Relaxed structures: Nb(110) on NaTaO3(010) (orthorhombic perovskite structure)

The metal film is strained to fit the substrate, and the learned potential PET-MAD placed it. DFT then relaxed the substrate's upper half and the film's two nearest planes, with the rest of the film rigid.

The substrate's slab alone (16 Na, 48 O and 16 Ta atoms), relaxed in r2SCAN+rVV10:
80
Lattice="0 5.5038 0 -10.8696 0 0 0 0 35.7356" pbc="T T F"
Na -6.918 3.98 5.5
Na -1.484 3.98 5.5
O -10.575 2.871 5.948
O -5.14 2.871 5.948
O -8.678 5.152 5.887
O -3.243 5.152 5.887
Na -7.053 1.205 6.636
Na -1.618 1.205 6.636
Ta -9.627 4.029 6.962
Ta -4.192 4.029 6.962
O -8.02 2.97 7.484
O -2.585 2.97 7.484
O -5.636 5.275 7.498
O -0.201 5.275 7.498
O -9.726 3.884 9.1
O -4.291 3.884 9.1
O -9.244 1.133 9.268
O -3.809 1.133 9.268
Ta -10.811 0.085 9.435
Ta -5.377 0.085 9.435
Ta -8.075 2.81 9.454
Ta -2.64 2.81 9.454
O -6.566 1.579 9.598
O -1.131 1.579 9.598
O -6.96 4.309 9.819
O -1.525 4.309 9.819
Na -8.126 0.162 11.366
Na -2.691 0.162 11.366
O -8.55 2.685 11.369
O -3.115 2.685 11.369
Na -5.452 2.945 11.358
Na -0.018 2.945 11.358
O -10.468 5.394 11.372
O -5.033 5.394 11.372
O -6.576 1.59 13.015
O -1.141 1.59 13.015
O -7.011 4.342 13.015
O -1.577 4.342 13.015
Ta -5.435 0 13.305
Ta 0 0 13.305
Ta -8.152 2.752 13.305
Ta -2.717 2.752 13.305
O -9.291 1.16 13.622
O -3.855 1.158 13.614
O -9.732 3.908 13.576
O -4.298 3.906 13.572
O -5.814 0.047 15.246
O -0.411 0.048 15.233
Na -10.858 2.607 15.237
Na -5.404 2.61 15.247
O -7.739 2.885 15.228
O -2.335 2.869 15.244
Na -8.159 5.317 15.247
Na -2.747 5.319 15.264
O -9.673 3.951 16.783
O -4.237 3.955 16.824
O -9.281 1.176 16.965
O -3.85 1.176 17.059
Ta -10.795 5.468 17.147
Ta -8.112 2.681 17.159
Ta -2.67 2.682 17.185
Ta -5.376 5.465 17.175
O -6.533 1.617 17.313
O -1.095 1.617 17.319
O -7.014 4.372 17.522
O -1.552 4.358 17.523
O -8.343 2.943 19.098
O -2.873 2.97 19.143
O -10.713 5.307 19.109
O -5.328 5.285 19.148
Ta -6.926 4.201 19.661
Ta -1.399 4.207 19.654
Na -4.181 1.428 20.029
Na -9.649 1.467 20.036
O -5.97 3.067 20.71
O -0.442 3.09 20.733
O -7.898 5.326 20.699
O -2.369 5.354 20.664
Na -4.141 4.16 20.928
Na -9.597 4.207 21.359

The substrate's slab alone (16 Na, 48 O and 16 Ta atoms), relaxed in r2SCAN+rVV10:
80
Lattice="0 5.5038 0 -10.8696 0 0 0 0 35.7356" pbc="T T F"
Na -6.918 3.98 5.5
Na -1.484 3.98 5.5
O -10.575 2.871 5.948
O -5.14 2.871 5.948
O -8.678 5.152 5.887
O -3.243 5.152 5.887
Na -7.053 1.205 6.636
Na -1.618 1.205 6.636
Ta -9.627 4.029 6.962
Ta -4.192 4.029 6.962
O -8.02 2.97 7.484
O -2.585 2.97 7.484
O -5.636 5.275 7.498
O -0.201 5.275 7.498
O -9.726 3.884 9.1
O -4.291 3.884 9.1
O -9.244 1.133 9.268
O -3.809 1.133 9.268
Ta -10.811 0.085 9.435
Ta -5.377 0.085 9.435
Ta -8.075 2.81 9.454
Ta -2.64 2.81 9.454
O -6.566 1.579 9.598
O -1.131 1.579 9.598
O -6.96 4.309 9.819
O -1.525 4.309 9.819
Na -8.126 0.162 11.366
Na -2.691 0.162 11.366
O -8.55 2.685 11.369
O -3.115 2.685 11.369
Na -5.452 2.945 11.358
Na -0.018 2.945 11.358
O -10.468 5.394 11.372
O -5.033 5.394 11.372
O -6.576 1.59 13.015
O -1.141 1.59 13.015
O -7.011 4.342 13.015
O -1.577 4.342 13.015
Ta -5.435 0 13.305
Ta 0 0 13.305
Ta -8.152 2.752 13.305
Ta -2.717 2.752 13.305
O -9.29 1.159 13.619
O -3.855 1.159 13.619
O -9.733 3.907 13.576
O -4.299 3.907 13.576
O -5.835 0.06 15.239
O -0.4 0.06 15.239
Na -10.844 2.593 15.24
Na -5.409 2.593 15.24
O -7.753 2.874 15.237
O -2.318 2.874 15.237
Na -8.169 5.311 15.255
Na -2.734 5.311 15.255
O -9.68 3.949 16.793
O -4.246 3.949 16.793
O -9.286 1.176 17.009
O -3.851 1.176 17.009
Ta -8.095 2.669 17.174
Ta -2.66 2.669 17.174
Ta -10.794 5.447 17.156
Ta -5.359 5.447 17.156
O -6.529 1.622 17.334
O -1.094 1.622 17.334
O -7.013 4.377 17.511
O -1.579 4.377 17.511
O -8.353 2.98 19.11
O -2.918 2.98 19.11
O -10.745 5.295 19.126
O -5.311 5.295 19.126
Ta -6.918 4.235 19.648
Ta -1.483 4.235 19.648
Na -9.781 1.558 19.97
Na -4.347 1.558 19.97
O -5.965 3.116 20.726
O -0.531 3.116 20.726
O -7.87 5.391 20.659
O -2.435 5.391 20.659
Na -9.646 4.291 21.133
Na -4.212 4.291 21.133

The strained film alone (32 Nb atoms), relaxed in r2SCAN+rVV10:
32
Lattice="0 5.5038 0 -10.8696 0 0 0 0 35.7356" pbc="T T F"
Nb -0.545 0.229 23.093
Nb -8.697 0.917 23.093
Nb -5.979 1.605 23.093
Nb -3.262 2.293 23.093
Nb -0.545 2.981 23.093
Nb -8.697 3.669 23.093
Nb -5.979 4.357 23.093
Nb -3.262 5.045 23.093
Nb -4.624 0.574 25.389
Nb -1.907 1.262 25.389
Nb -10.059 1.95 25.389
Nb -7.341 2.638 25.389
Nb -4.624 3.326 25.389
Nb -1.907 4.014 25.389
Nb -10.059 4.702 25.389
Nb -7.341 5.39 25.389
Nb -0.551 0.232 27.773
Nb -8.703 0.92 27.773
Nb -5.985 1.608 27.773
Nb -3.268 2.296 27.773
Nb -0.551 2.984 27.773
Nb -8.703 3.672 27.773
Nb -5.985 4.36 27.773
Nb -3.268 5.048 27.773
Nb -4.627 0.576 30.103
Nb -1.909 1.264 30.103
Nb -10.062 1.952 30.103
Nb -7.344 2.64 30.103
Nb -4.627 3.328 30.103
Nb -1.909 4.016 30.103
Nb -10.062 4.704 30.103
Nb -7.344 5.392 30.103
